Relaxed structures from a DFT study of these cases:
- tricarbonyl(cycloheptatriene)molybdenum adsorbed on a full inhibitor layer of butanal (bound by butanal → C4H7O* + ½ H2; 5.9 per nm²) on bare Mo(110)
- the reaction [C4H7O]* + Mo(cht)(CO)3 → [C4H7O]Mo(cht)(CO)2* + CO (Mo(cht)(CO)3 = tricarbonyl(cycloheptatriene)molybdenum) at a full inhibitor layer of butanal (bound by butanal → C4H7O* + ½ H2; 5.9 per nm²) on bare Mo(110)
- the reaction Mo(cht)(CO)3 → Mo(cht)(CO)2* + CO* (Mo(cht)(CO)3 = tricarbonyl(cycloheptatriene)molybdenum) at a full inhibitor layer of butanal (bound by butanal → C4H7O* + ½ H2; 5.9 per nm²) on bare Mo(110)
- tricarbonyl(cycloheptatriene)molybdenum adsorbed on a full inhibitor layer of butanal (bound by butanal → C4H7O* + ½ H2; 5.9 per nm²), less one molecule per cell, on bare Mo(110)
- the reaction [C4H7O]* + Mo(cht)(CO)3 → [C4H7O]Mo(cht)(CO)2* + CO (Mo(cht)(CO)3 = tricarbonyl(cycloheptatriene)molybdenum) at a full inhibitor layer of butanal (bound by butanal → C4H7O* + ½ H2; 5.9 per nm²), less one molecule per cell, on bare Mo(110)

They can include metastable forms and reference structures, such as a clean host or a free molecule. Learned potentials proposed many of the starting structures, and made any amorphous part.

A slab (C46H71Mo89O12), relaxed in r2SCAN+rVV10 with the first 44 atoms held:
218
Lattice="12.9631 0 0 -6.1003 11.8623 0 0 0 30" pbc="T T F"
Mo 6.482 0 6
Mo 9.15 0.539 6
Mo 11.819 1.078 6
Mo 1.525 1.618 6
Mo 4.194 2.157 6
Mo 6.863 2.696 6
Mo 9.532 3.235 6
Mo -0.762 3.774 6
Mo 1.906 4.314 6
Mo 4.575 4.853 6
Mo 7.244 5.392 6
Mo -3.05 5.931 6
Mo -0.381 6.47 6
Mo 2.288 7.01 6
Mo 4.957 7.549 6
Mo 7.625 8.088 6
Mo -2.669 8.627 6
Mo 0 9.166 6
Mo 2.669 9.706 6
Mo 5.338 10.245 6
Mo -4.957 10.784 6
Mo -2.288 11.323 6
Mo 0 0 8.223
Mo 2.669 0.539 8.223
Mo 5.338 1.078 8.223
Mo 8.007 1.618 8.223
Mo 10.676 2.157 8.223
Mo 0.381 2.696 8.223
Mo 3.05 3.235 8.223
Mo 5.719 3.774 8.223
Mo 8.388 4.314 8.223
Mo -1.906 4.853 8.223
Mo 0.763 5.392 8.223
Mo 3.431 5.931 8.223
Mo 6.1 6.47 8.223
Mo 8.769 7.01 8.223
Mo -1.525 7.549 8.223
Mo 1.144 8.088 8.223
Mo 3.813 8.627 8.223
Mo 6.482 9.166 8.223
Mo -3.813 9.706 8.223
Mo -1.144 10.245 8.223
Mo 1.525 10.784 8.223
Mo 4.194 11.323 8.223
Mo 1.515 1.59 10.421
Mo 4.179 2.162 10.435
Mo 9.546 3.233 10.377
Mo 2.287 7.027 10.427
Mo 7.633 8.091 10.443
Mo 0.002 9.189 10.413
Mo 5.321 10.24 10.439
Mo -4.96 10.763 10.408
Mo 9.127 0.521 10.498
Mo 11.815 1.063 10.454
Mo 6.859 2.684 10.505
Mo -0.75 3.772 10.467
Mo 1.9 4.3 10.453
Mo 4.597 4.851 10.495
Mo 7.252 5.4 10.485
Mo 9.913 5.919 10.468
Mo -0.375 6.462 10.497
Mo 4.964 7.548 10.477
Mo -2.664 8.611 10.479
Mo 2.675 9.725 10.466
Mo -2.296 11.327 10.454
Mo 0.372 11.861 10.472
Mo 2.664 0.523 12.549
Mo 10.64 2.195 12.517
Mo 12.909 0.089 12.574
Mo 7.953 1.75 12.614
Mo 2.969 3.139 12.561
Mo 8.462 4.271 12.631
Mo 3.413 5.885 12.58
Mo -1.445 7.61 12.588
Mo 1.17 8.025 12.632
Mo 3.83 8.573 12.637
Mo 6.508 9.14 12.6
Mo -3.81 9.691 12.633
Mo -1.17 10.179 12.633
Mo 5.25 1.049 12.735
Mo 0.398 2.69 12.708
Mo 5.577 3.807 12.71
Mo -1.961 4.762 12.694
Mo 0.815 5.415 12.678
Mo 6.295 6.546 12.701
Mo 8.751 7.009 12.724
Mo 1.542 10.719 12.69
Mo 4.227 11.366 12.773
O 7.056 0.484 14.022
O 3.87 4.296 14.064
O -2.396 6.427 14.102
O -0.213 4.333 14.238
O 3.82 7.191 14.222
O 10.5 0.994 14.283
O 6.242 5.151 14.27
O -4.04 8.518 14.34
O 2.966 10.643 14.358
C 11.687 0.315 14.526
C -0.086 1.186 14.541
C 2.599 7.803 14.509
H -0.46 10.464 14.533
C 7.567 4.834 14.582
C 1.42 6.952 14.605
C 7.74 9.156 14.626
H 6.814 2.909 14.749
C 7.798 3.394 14.683
H 1.753 5.903 14.722
C -1.093 11.42 14.656
C 5.892 0.681 14.763
H -0.49 2.185 14.763
C 6.541 8.371 14.793
H 1.705 0.121 15.034
H 6.774 7.316 14.982
H 8 5.505 15.325
H 2.698 8.588 15.254
H 4.621 9.263 15.308
H -5.097 10.038 15.252
H 5.505 11.436 15.318
C 3.95 4.292 15.436
C -2.639 6.236 15.433
H -2.9 10.541 15.414
C 1.049 0.867 15.495
C 0.244 4.194 15.524
H 0.109 8.359 15.546
H 6.001 1.313 15.643
H 1.65 1.777 15.575
H 3.804 2.249 15.559
H 9.74 3.208 15.611
H 1.328 4.274 15.607
H 8.756 1.791 15.726
H 10.128 5.198 15.68
H -0.395 6.701 15.691
C 0.477 7.343 15.724
C 2.92 11.013 15.651
C 8.711 2.88 15.782
C 5.524 8.91 15.798
C -2.123 11.233 15.752
H 4.074 5.282 15.854
H 3.487 0.323 15.95
H 3.804 11.526 16.018
C 3.903 3.164 16.138
H -2.441 8.209 16.066
H 1.008 10.308 16.163
H 5.955 9.799 16.275
C -2.637 7.186 16.363
H -1.549 3.751 16.543
H 4.724 7.016 16.462
C 1.913 10.799 16.505
C -0.476 3.9 16.606
C 0.649 0.397 16.894
C 5.134 7.927 16.894
H -1.039 9.751 16.935
H -5.699 11.195 16.913
C 1.119 7.247 17.104
C -1.536 10.715 17.066
C 8.223 3.294 17.17
H 1.974 7.917 17.198
H -0.227 0.94 17.252
H 7.188 2.968 17.323
H 8.237 4.38 17.299
H 1.463 6.228 17.297
H 5.985 7.652 17.518
H 4.367 8.364 17.542
H -0.808 11.415 17.479
H 1.46 0.554 17.612
C 4.009 3.049 17.622
H 7.857 6.751 17.551
C -2.971 6.912 17.789
H 8.409 8.4 17.797
H -2.331 10.579 17.806
H 4.823 2.349 17.859
C 0.167 3.74 17.949
H 1.228 4.003 17.877
H 0.403 7.512 17.887
C 1.968 11.322 17.906
H 7.356 0.291 18.017
H 3.105 2.563 18.012
H 8.839 2.85 17.954
H 5.171 4.834 18.033
H -2.871 5.844 18.001
C 8.568 7.363 18.109
H 2.955 11.766 18.079
H 0.141 2.69 18.247
H 3.428 5.069 18.174
C 4.241 4.361 18.358
H -2.261 7.428 18.446
H 6.294 9.909 18.638
H -0.487 5.621 18.821
H 2.374 9.453 18.946
H 0.667 9.862 18.862
C 1.666 10.286 18.988
O 10.741 1.661 19.123
C -0.506 4.556 19.051
H -1.548 4.252 19.17
H 8.336 7.282 19.173
H -4.433 10.266 19.26
H 4.297 4.193 19.434
C 6.484 9.979 19.703
C 11.441 1.074 19.834
H 0.001 4.399 20.005
H 4.38 10.096 20.016
H 1.717 10.735 19.983
C -5.142 10.19 20.076
O 1.83 2.266 20.359
C 5.322 9.99 20.543
C 1.037 1.46 20.603
Mo 12.659 0.076 21.006
C -4.623 10.456 21.386
H -3.616 10.86 21.402
C 5.292 10.043 21.922
H 4.324 10.209 22.38
C 12.038 1.14 22.56
C -5.308 10.403 22.583
H 6.617 8.511 22.67
C 6.413 9.579 22.819
O 11.678 1.709 23.494
H -4.792 10.79 23.454
H 6.105 9.702 23.857

A slab (C46H71Mo89O12), relaxed in r2SCAN+rVV10 with the first 44 atoms held:
218
Lattice="12.9631 0 0 -6.1003 11.8623 0 0 0 30" pbc="T T F"
Mo 6.482 0 6
Mo 9.15 0.539 6
Mo 11.819 1.078 6
Mo 1.525 1.618 6
Mo 4.194 2.157 6
Mo 6.863 2.696 6
Mo 9.532 3.235 6
Mo -0.762 3.774 6
Mo 1.906 4.314 6
Mo 4.575 4.853 6
Mo 7.244 5.392 6
Mo -3.05 5.931 6
Mo -0.381 6.47 6
Mo 2.288 7.01 6
Mo 4.957 7.549 6
Mo 7.625 8.088 6
Mo -2.669 8.627 6
Mo 0 9.166 6
Mo 2.669 9.706 6
Mo 5.338 10.245 6
Mo -4.957 10.784 6
Mo -2.288 11.323 6
Mo 0 0 8.223
Mo 2.669 0.539 8.223
Mo 5.338 1.078 8.223
Mo 8.007 1.618 8.223
Mo 10.676 2.157 8.223
Mo 0.381 2.696 8.223
Mo 3.05 3.235 8.223
Mo 5.719 3.774 8.223
Mo 8.388 4.314 8.223
Mo -1.906 4.853 8.223
Mo 0.763 5.392 8.223
Mo 3.431 5.931 8.223
Mo 6.1 6.47 8.223
Mo 8.769 7.01 8.223
Mo -1.525 7.549 8.223
Mo 1.144 8.088 8.223
Mo 3.813 8.627 8.223
Mo 6.482 9.166 8.223
Mo -3.813 9.706 8.223
Mo -1.144 10.245 8.223
Mo 1.525 10.784 8.223
Mo 4.194 11.323 8.223
Mo 1.515 1.59 10.421
Mo 4.179 2.162 10.436
Mo 9.546 3.234 10.377
Mo 2.286 7.028 10.428
Mo 7.633 8.091 10.443
Mo 0.001 9.189 10.413
Mo 5.32 10.24 10.44
Mo -4.96 10.762 10.409
Mo 9.127 0.521 10.498
Mo 11.815 1.062 10.453
Mo 6.859 2.684 10.505
Mo -0.75 3.771 10.467
Mo 1.9 4.3 10.453
Mo 4.595 4.851 10.494
Mo 7.251 5.401 10.485
Mo 9.914 5.919 10.468
Mo -0.375 6.461 10.497
Mo 4.963 7.547 10.476
Mo -2.665 8.61 10.48
Mo 2.675 9.725 10.467
Mo -2.296 11.327 10.454
Mo 0.372 11.86 10.472
Mo 10.64 2.196 12.518
Mo 12.907 0.087 12.571
Mo 2.662 0.522 12.55
Mo 7.953 1.75 12.614
Mo 2.969 3.138 12.561
Mo 8.461 4.27 12.63
Mo 3.412 5.884 12.581
Mo -1.446 7.609 12.588
Mo 1.169 8.026 12.632
Mo 3.83 8.574 12.638
Mo 6.505 9.14 12.601
Mo -3.807 9.689 12.63
Mo -1.172 10.178 12.634
Mo 5.25 1.049 12.735
Mo 0.398 2.689 12.707
Mo 5.578 3.808 12.71
Mo -1.96 4.763 12.695
Mo 0.814 5.414 12.677
Mo 6.292 6.545 12.696
Mo 8.752 7.005 12.725
Mo 1.542 10.72 12.689
Mo 4.226 11.366 12.775
O 7.056 0.486 14.023
O 3.87 4.295 14.066
O -2.397 6.426 14.105
O -0.209 4.327 14.239
O 3.817 7.192 14.223
O 10.502 0.997 14.284
O 6.241 5.154 14.27
O -4.046 8.517 14.338
O 2.964 10.647 14.361
C 11.686 0.316 14.528
C -0.083 1.181 14.538
C 2.597 7.804 14.51
H -0.46 10.464 14.535
C 7.566 4.84 14.58
C 1.418 6.951 14.604
C 7.734 9.151 14.629
C 7.799 3.399 14.683
H 1.755 5.903 14.72
C -1.092 11.42 14.656
C 5.891 0.682 14.763
H -0.478 2.18 14.772
H 6.815 2.915 14.75
C 6.537 8.367 14.797
H 1.703 0.095 15.002
H 6.764 7.311 14.985
H 8 5.512 15.321
H 2.694 8.588 15.255
H 4.616 9.262 15.306
H -5.103 10.034 15.253
H 5.501 11.438 15.322
C 3.957 4.291 15.437
C -2.638 6.24 15.438
H -2.901 10.542 15.41
C 1.063 0.849 15.474
H 1.675 1.753 15.544
C 0.257 4.191 15.521
H 0.094 8.347 15.544
H 5.998 1.316 15.642
H 3.782 2.251 15.564
H 9.738 3.223 15.621
H 1.341 4.273 15.596
H 8.759 1.802 15.734
H 10.129 5.204 15.69
H -0.392 6.684 15.69
C 0.474 7.335 15.722
C 2.911 11.017 15.655
C -2.125 11.234 15.749
C 8.709 2.892 15.787
C 5.518 8.909 15.799
H 3.483 0.325 15.942
H 4.098 5.279 15.854
H 3.786 11.545 16.022
C 3.897 3.164 16.141
H -2.436 8.217 16.056
H 1.01 10.281 16.164
H 5.947 9.8 16.273
C -2.634 7.196 16.361
H 4.716 7.018 16.465
C 1.906 10.787 16.507
H -1.527 3.745 16.557
C -0.454 3.899 16.61
C 0.679 0.386 16.879
C 5.124 7.93 16.896
H -1.047 9.756 16.941
H -5.717 11.197 16.897
C 1.115 7.246 17.103
C -1.546 10.72 17.067
C 8.209 3.309 17.171
H 1.962 7.927 17.198
H -0.164 0.965 17.255
H 7.175 2.979 17.318
H 8.218 4.395 17.294
H 1.473 6.231 17.295
H 5.972 7.657 17.525
H 4.354 8.368 17.54
H -0.821 11.422 17.482
H 1.512 0.503 17.578
C 4.01 3.051 17.625
H 7.86 6.81 17.563
C -2.965 6.936 17.791
H 8.441 8.451 17.804
H -2.346 10.585 17.802
H 4.81 2.333 17.858
C 0.202 3.754 17.949
H 1.252 4.056 17.873
H 0.395 7.5 17.886
C 1.948 11.311 17.908
H 7.333 0.277 18.014
H 3.098 2.587 18.023
H 8.821 2.87 17.96
H 5.218 4.809 18.018
H -2.879 5.868 18.01
C 8.583 7.411 18.116
H 2.931 11.758 18.089
H 0.217 2.701 18.242
H 3.483 5.087 18.174
C 4.279 4.36 18.353
H -2.244 7.448 18.44
H 6.438 9.842 18.607
O 10.81 1.622 18.806
H -0.497 5.609 18.839
H 2.337 9.436 18.948
H 0.636 9.858 18.858
C 1.637 10.274 18.987
C -0.494 4.541 19.056
H -1.531 4.214 19.164
H 8.355 7.334 19.182
H 4.342 4.194 19.429
H -4.396 10.196 19.53
C 11.423 1.049 19.605
C 6.475 9.941 19.685
H 4.351 10.085 19.691
H 0.008 4.384 20.012
H 1.687 10.721 19.983
C -5.215 10.151 20.238
C 5.207 9.986 20.35
O 1.756 2.211 20.456
C 0.926 1.428 20.646
Mo 12.488 0.074 20.933
C -4.884 10.445 21.602
C 4.978 10.074 21.709
H -3.885 10.842 21.754
H 3.955 10.256 22.017
C 11.697 1.193 22.366
H 6.163 8.55 22.677
C 7.229 10.428 22.689
C 5.955 9.624 22.767
O 11.232 1.801 23.227
H -5.345 10.836 23.614
H 5.505 9.779 23.747

A slab (C42H64Mo89O11), relaxed in r2SCAN+rVV10 with the first 44 atoms held:
206
Lattice="12.9631 0 0 -6.1003 11.8623 0 0 0 32.5" pbc="T T F"
Mo 6.482 0 6
Mo 9.15 0.539 6
Mo 11.819 1.078 6
Mo 1.525 1.618 6
Mo 4.194 2.157 6
Mo 6.863 2.696 6
Mo 9.532 3.235 6
Mo -0.762 3.774 6
Mo 1.906 4.314 6
Mo 4.575 4.853 6
Mo 7.244 5.392 6
Mo -3.05 5.931 6
Mo -0.381 6.47 6
Mo 2.288 7.01 6
Mo 4.957 7.549 6
Mo 7.625 8.088 6
Mo -2.669 8.627 6
Mo 0 9.166 6
Mo 2.669 9.706 6
Mo 5.338 10.245 6
Mo -4.957 10.784 6
Mo -2.288 11.323 6
Mo 0 0 8.223
Mo 2.669 0.539 8.223
Mo 5.338 1.078 8.223
Mo 8.007 1.618 8.223
Mo 10.676 2.157 8.223
Mo 0.381 2.696 8.223
Mo 3.05 3.235 8.223
Mo 5.719 3.774 8.223
Mo 8.388 4.314 8.223
Mo -1.906 4.853 8.223
Mo 0.763 5.392 8.223
Mo 3.431 5.931 8.223
Mo 6.1 6.47 8.223
Mo 8.769 7.01 8.223
Mo -1.525 7.549 8.223
Mo 1.144 8.088 8.223
Mo 3.813 8.627 8.223
Mo 6.482 9.166 8.223
Mo -3.813 9.706 8.223
Mo -1.144 10.245 8.223
Mo 1.525 10.784 8.223
Mo 4.194 11.323 8.223
Mo 1.519 1.587 10.441
Mo 4.177 2.17 10.427
Mo 9.542 3.226 10.377
Mo 9.896 5.911 10.413
Mo 2.296 7.026 10.446
Mo -2.648 8.616 10.443
Mo 0.006 9.189 10.407
Mo -4.959 10.766 10.42
Mo 6.472 0.001 10.456
Mo 9.129 0.519 10.49
Mo 11.82 1.063 10.461
Mo 6.871 2.693 10.499
Mo -0.75 3.768 10.465
Mo 1.898 4.307 10.478
Mo 4.6 4.855 10.493
Mo 7.249 5.39 10.493
Mo -0.373 6.463 10.474
Mo 4.964 7.557 10.494
Mo 7.643 8.098 10.457
Mo 2.676 9.724 10.47
Mo 5.323 10.231 10.463
Mo -2.305 11.322 10.456
Mo 10.633 2.153 12.515
Mo -1.511 7.54 12.506
Mo -0.025 0.079 12.623
Mo 2.674 0.527 12.565
Mo 7.961 1.757 12.617
Mo 2.954 3.161 12.577
Mo -1.923 4.763 12.611
Mo 3.423 5.936 12.615
Mo 8.816 6.993 12.623
Mo 1.147 8.031 12.624
Mo -1.15 10.203 12.58
Mo 5.275 1.104 12.667
Mo 5.574 3.821 12.709
Mo 8.522 4.315 12.675
Mo 0.768 5.443 12.693
Mo 6.26 6.545 12.687
Mo 3.762 8.572 12.724
Mo 6.543 9.116 12.651
Mo -3.824 9.636 12.691
Mo 1.519 10.73 12.672
Mo 4.242 11.36 12.749
Mo 0.406 2.678 12.758
O 7.047 0.471 14.04
O 3.898 4.284 14.067
O -0.415 4.38 14.142
O 10.424 0.968 14.287
O 6.307 5.115 14.262
O 3.661 7.177 14.338
O 3.015 10.517 14.283
O -3.848 8.305 14.353
C 11.617 0.311 14.533
H -0.698 10.521 14.484
C -1.223 11.556 14.511
C -0.139 1.153 14.624
C 7.621 4.772 14.616
C 1.217 6.976 14.631
C 2.434 7.774 14.582
C 7.943 8.994 14.619
C 5.857 0.715 14.712
H -0.518 2.192 14.721
H 6.814 2.875 14.67
C 7.817 3.324 14.689
C 6.68 8.253 14.73
H 1.473 5.912 14.823
H 6.907 7.186 14.865
H -3.343 11.459 14.897
H 2.509 8.579 15.307
H -4.868 9.794 15.348
H 5.439 11.408 15.302
C 3.857 4.305 15.438
H -2.525 5.049 15.432
H 8.046 5.42 15.386
H 2.156 3.161 15.494
C -0.542 4.458 15.503
H -0.771 7.088 15.487
H 0.099 8.599 15.452
C -2.394 11.555 15.458
H 5.918 1.355 15.589
C 0.218 7.53 15.645
H 4.734 8.715 15.607
C 2.952 10.8 15.608
H 8.666 1.653 15.723
H 1.657 1.335 15.805
C 8.61 2.736 15.844
H 9.644 3.082 15.832
C 0.688 0.843 15.863
H 4.666 4.877 15.875
C 5.786 8.709 15.883
H 0.906 10.49 15.885
H -5.2 11.632 15.891
H 3.668 0.657 15.976
H 0.37 4.229 16.045
H -2.398 9.445 15.962
C 2.89 3.683 16.106
C -1.688 4.795 16.086
H 6.048 9.743 16.142
H 3.903 11.054 16.059
C 1.85 10.74 16.358
C -2.322 10.412 16.466
H 5.659 6.796 16.88
H -1.378 10.45 17.019
H -0.293 2.308 17.14
C 0.684 7.32 17.085
C 5.977 7.817 17.107
C -0.028 1.249 17.151
H 6.91 2.69 17.203
C 7.943 3.054 17.185
H 1.662 7.781 17.242
H -3.131 10.496 17.194
H 12.005 0.686 17.278
H 0.779 6.257 17.318
H 7.908 4.13 17.379
H 7.031 7.778 17.399
H 9.316 6.177 17.459
C 2.737 3.624 17.59
C -1.906 4.885 17.56
H -2.127 7.048 17.628
H -0.012 7.764 17.802
C 1.809 11.04 17.823
H 2.686 2.571 17.891
H 1.757 4.033 17.873
H 10.477 4.017 17.897
C -2.667 6.154 17.945
H 7.209 0.006 17.992
H 9.692 0.404 17.993
H 0.603 1.071 18.025
H 8.471 2.579 18.015
H 5.398 8.17 17.966
H -5.291 10.547 18.039
H -0.949 4.835 18.089
H 4.809 3.912 18.161
H 3.852 5.398 18.152
H 1.363 10.185 18.349
H 3.864 10.555 18.344
C 3.825 4.33 18.384
H -3.779 8.752 18.437
C 3.152 11.379 18.456
O 4.468 0.725 18.65
H -2.825 6.208 19.024
C -5.145 10.257 19.073
C 3.615 0.415 19.364
C -4.286 9.051 19.353
H 3.647 4.221 19.455
H 3.034 11.581 19.522
H 6.23 11.526 19.644
H 8.06 8.199 19.669
C 6.988 10.838 20.006
H -2.222 9.138 20.187
O 0.992 2.767 20.424
C -3.256 9.382 20.403
C 1.428 1.698 20.482
Mo -3.895 11.758 20.654
C 7.086 10.738 21.435
C -3.567 9.688 21.713
C 3.337 0.732 22.019
H 6.298 11.221 21.999
C -4.809 10.229 22.189
H -2.775 9.633 22.452
O 3.982 1.255 22.822
H -4.882 10.369 23.261

A slab (C42H64Mo89O11), relaxed in r2SCAN+rVV10 with the first 44 atoms held:
206
Lattice="12.9631 0 0 -6.1003 11.8623 0 0 0 32.5" pbc="T T F"
Mo 6.482 0 6
Mo 9.15 0.539 6
Mo 11.819 1.078 6
Mo 1.525 1.618 6
Mo 4.194 2.157 6
Mo 6.863 2.696 6
Mo 9.532 3.235 6
Mo -0.762 3.774 6
Mo 1.906 4.314 6
Mo 4.575 4.853 6
Mo 7.244 5.392 6
Mo -3.05 5.931 6
Mo -0.381 6.47 6
Mo 2.288 7.01 6
Mo 4.957 7.549 6
Mo 7.625 8.088 6
Mo -2.669 8.627 6
Mo 0 9.166 6
Mo 2.669 9.706 6
Mo 5.338 10.245 6
Mo -4.957 10.784 6
Mo -2.288 11.323 6
Mo 0 0 8.223
Mo 2.669 0.539 8.223
Mo 5.338 1.078 8.223
Mo 8.007 1.618 8.223
Mo 10.676 2.157 8.223
Mo 0.381 2.696 8.223
Mo 3.05 3.235 8.223
Mo 5.719 3.774 8.223
Mo 8.388 4.314 8.223
Mo -1.906 4.853 8.223
Mo 0.763 5.392 8.223
Mo 3.431 5.931 8.223
Mo 6.1 6.47 8.223
Mo 8.769 7.01 8.223
Mo -1.525 7.549 8.223
Mo 1.144 8.088 8.223
Mo 3.813 8.627 8.223
Mo 6.482 9.166 8.223
Mo -3.813 9.706 8.223
Mo -1.144 10.245 8.223
Mo 1.525 10.784 8.223
Mo 4.194 11.323 8.223
Mo 1.519 1.587 10.441
Mo 4.177 2.17 10.429
Mo 9.542 3.224 10.377
Mo 9.897 5.91 10.412
Mo 2.296 7.027 10.445
Mo -2.648 8.615 10.443
Mo 0.006 9.19 10.407
Mo -4.959 10.765 10.42
Mo 6.472 0.002 10.458
Mo 9.13 0.518 10.49
Mo 11.821 1.063 10.462
Mo 6.87 2.692 10.5
Mo -0.75 3.768 10.466
Mo 1.899 4.309 10.479
Mo 4.602 4.855 10.495
Mo 7.25 5.389 10.492
Mo -0.373 6.463 10.475
Mo 4.965 7.558 10.494
Mo 7.643 8.098 10.459
Mo 2.676 9.724 10.471
Mo 5.324 10.231 10.462
Mo -2.306 11.322 10.456
Mo 10.633 2.15 12.517
Mo -1.511 7.541 12.506
Mo -0.024 0.079 12.625
Mo 2.673 0.528 12.563
Mo 7.963 1.757 12.619
Mo 2.954 3.161 12.578
Mo -1.922 4.763 12.61
Mo 3.424 5.939 12.613
Mo 8.815 6.996 12.622
Mo 1.143 8.032 12.619
Mo -1.151 10.204 12.579
Mo 5.275 1.1 12.67
Mo 5.576 3.822 12.71
Mo 8.521 4.313 12.673
Mo 0.765 5.443 12.692
Mo 6.264 6.541 12.689
Mo 3.771 8.571 12.72
Mo 6.54 9.115 12.655
Mo -3.825 9.639 12.695
Mo 1.523 10.73 12.673
Mo 0.409 2.676 12.759
Mo 4.244 11.362 12.75
O 7.056 0.468 14.043
O 3.891 4.298 14.063
O -0.413 4.371 14.139
O 10.428 0.966 14.292
O 6.305 5.111 14.266
O 3.647 7.186 14.337
O 3.024 10.507 14.28
O -3.843 8.306 14.353
C 11.621 0.311 14.537
H -0.677 10.512 14.48
C -1.21 11.544 14.517
C -0.135 1.152 14.627
C 7.622 4.766 14.612
C 1.205 6.975 14.628
C 2.418 7.776 14.582
C 7.946 8.991 14.62
C 5.865 0.707 14.715
H -0.51 2.19 14.733
H 6.81 2.871 14.671
C 7.814 3.317 14.685
C 6.686 8.242 14.73
H 1.465 5.91 14.814
H 6.924 7.175 14.855
H -3.325 11.436 14.914
H 2.489 8.584 15.304
H 5.445 11.407 15.307
C 3.85 4.349 15.433
H -2.518 5.031 15.437
H 8.049 5.412 15.383
H 0.083 8.593 15.45
H -4.869 9.786 15.354
H 2.215 3.111 15.528
C -0.534 4.446 15.502
H -0.783 7.08 15.484
C -2.375 11.529 15.472
H 5.923 1.349 15.591
C 0.204 7.524 15.642
C 2.964 10.788 15.607
H 8.657 1.646 15.724
H 4.747 8.6 15.66
H 1.678 1.31 15.782
C 8.606 2.73 15.842
H 9.642 3.071 15.828
C 0.704 0.831 15.855
H 4.623 4.978 15.854
C 5.805 8.676 15.9
H 0.917 10.488 15.889
H -5.197 11.618 15.878
H 3.687 0.626 15.999
H 0.383 4.218 16.038
H -2.367 9.415 15.954
C 2.921 3.691 16.12
C -1.679 4.779 16.089
H 6.006 9.732 16.118
H 3.917 11.034 16.056
C 1.863 10.733 16.359
C -2.293 10.377 16.469
H 5.838 6.79 16.961
H -1.349 10.414 17.019
H -0.242 2.304 17.149
C 0.673 7.316 17.081
C 6.101 7.837 17.141
C 0.015 1.243 17.155
H 6.904 2.701 17.2
C 7.94 3.055 17.182
H 1.649 7.783 17.238
H -3.102 10.449 17.199
H 12.046 0.687 17.299
H 0.776 6.253 17.313
H 7.915 4.131 17.376
H 7.166 7.87 17.387
H 9.324 6.157 17.467
C 2.782 3.669 17.606
C -1.896 4.867 17.564
H -2.119 7.03 17.626
H -0.024 7.754 17.8
C 1.828 11.037 17.824
H 2.822 2.626 17.944
H 1.772 4.004 17.883
H 10.485 4 17.898
C -2.657 6.137 17.949
H 7.231 0.007 17.991
H 9.717 0.393 17.981
H 0.66 1.06 18.017
H 8.463 2.575 18.013
H 5.538 8.18 18.014
H -0.939 4.816 18.092
H 3.755 5.547 18.082
H -5.231 10.537 18.075
H 4.826 4.144 18.157
H 3.881 10.545 18.342
C 3.812 4.493 18.364
H 1.379 10.186 18.354
H -3.725 8.74 18.494
C 3.174 11.373 18.451
O 4.515 0.68 18.663
H -2.81 6.195 19.029
C -5.089 10.254 19.112
C 3.66 0.389 19.383
H 3.642 4.42 19.439
C -4.238 9.046 19.405
H 3.06 11.582 19.516
H 8.101 8.199 19.718
H 6.279 11.524 19.665
C 7.035 10.841 20.036
H -2.18 9.124 20.252
O 1.048 2.767 20.433
C 1.481 1.698 20.498
C -3.213 9.377 20.46
Mo -3.846 11.756 20.685
C 7.127 10.751 21.465
C -3.531 9.696 21.764
C 3.398 0.733 22.04
H 6.337 11.241 22.022
C -4.772 10.247 22.229
H -2.743 9.643 22.508
O 4.051 1.251 22.839
H -4.85 10.397 23.3
